Relaxed structures: BeOsSi

In BeOsSi, every Si atom was replaced by Ge, Sn or Pb. Each began in the structure of BeOsSi, and the atoms and the lattice relaxed within its symmetry.

BeOsSi (I4mm), relaxed in TM (VASP):
{"group": "I4mm", "cell": {"a": 2.972, "c": 7.592}, "sites": [["Be", "2a", 0, 0, 0.6643], ["Os", "2a", 0, 0, 0.0003], ["Si", "2a", 0, 0, 0.3278]]}

BeOsGe (I4mm), relaxed in PBEsol (VASP):
{"group": "I4mm", "cell": {"a": 3.039, "c": 7.826}, "sites": [["Be", "2a", 0, 0, 0.6585], ["Ge", "2a", 0, 0, 0.3281], ["Os", "2a", 0, 0, 0.0058]]}

BeOsGe (I4mm), relaxed in TM (VASP):
{"group": "I4mm", "cell": {"a": 3.03, "c": 7.83}, "sites": [["Be", "2a", 0, 0, 0.658], ["Ge", "2a", 0, 0, 0.3288], ["Os", "2a", 0, 0, 0.0056]]}

BeOsSn (I4mm), relaxed in PBEsol (VASP):
{"group": "I4mm", "cell": {"a": 3.127, "c": 8.745}, "sites": [["Be", "2a", 0, 0, 0.6339], ["Os", "2a", 0, 0, 0.0261], ["Sn", "2a", 0, 0, 0.3324]]}

BeOsSn (I4mm), relaxed in TM (VASP):
{"group": "I4mm", "cell": {"a": 3.122, "c": 8.714}, "sites": [["Be", "2a", 0, 0, 0.6359], ["Os", "2a", 0, 0, 0.0248], ["Sn", "2a", 0, 0, 0.3317]]}

BeOsPb (I4mm), relaxed in PBEsol (VASP):
{"group": "I4mm", "cell": {"a": 3.16, "c": 9.404}, "sites": [["Be", "2a", 0, 0, 0.6163], ["Os", "2a", 0, 0, 0.0399], ["Pb", "2a", 0, 0, 0.3362]]}

BeOsPb (I4mm), relaxed in TM (VASP):
{"group": "I4mm", "cell": {"a": 3.156, "c": 9.363}, "sites": [["Be", "2a", 0, 0, 0.6183], ["Os", "2a", 0, 0, 0.0388], ["Pb", "2a", 0, 0, 0.3353]]}

BeOsGe (I4mm), held on the lattice of BeOsSi, relaxed in r2SCAN (VASP):
{"group": "I4mm", "cell": {"a": 2.99, "c": 7.596}, "sites": [["Be", "2a", 0, 0, 0.6608], ["Ge", "2a", 0, 0, 0.327], ["Os", "2a", 0, 0, 0.0046]]}

BeOsGe (I4mm), held on the lattice of BeOsSi, relaxed in PBEsol (VASP):
{"group": "I4mm", "cell": {"a": 2.983, "c": 7.597}, "sites": [["Be", "2a", 0, 0, 0.661], ["Ge", "2a", 0, 0, 0.3266], ["Os", "2a", 0, 0, 0.0048]]}

BeOsGe (I4mm), held on the lattice of BeOsSi, relaxed in TM (VASP):
{"group": "I4mm", "cell": {"a": 2.972, "c": 7.591}, "sites": [["Be", "2a", 0, 0, 0.6621], ["Ge", "2a", 0, 0, 0.3255], ["Os", "2a", 0, 0, 0.0049]]}
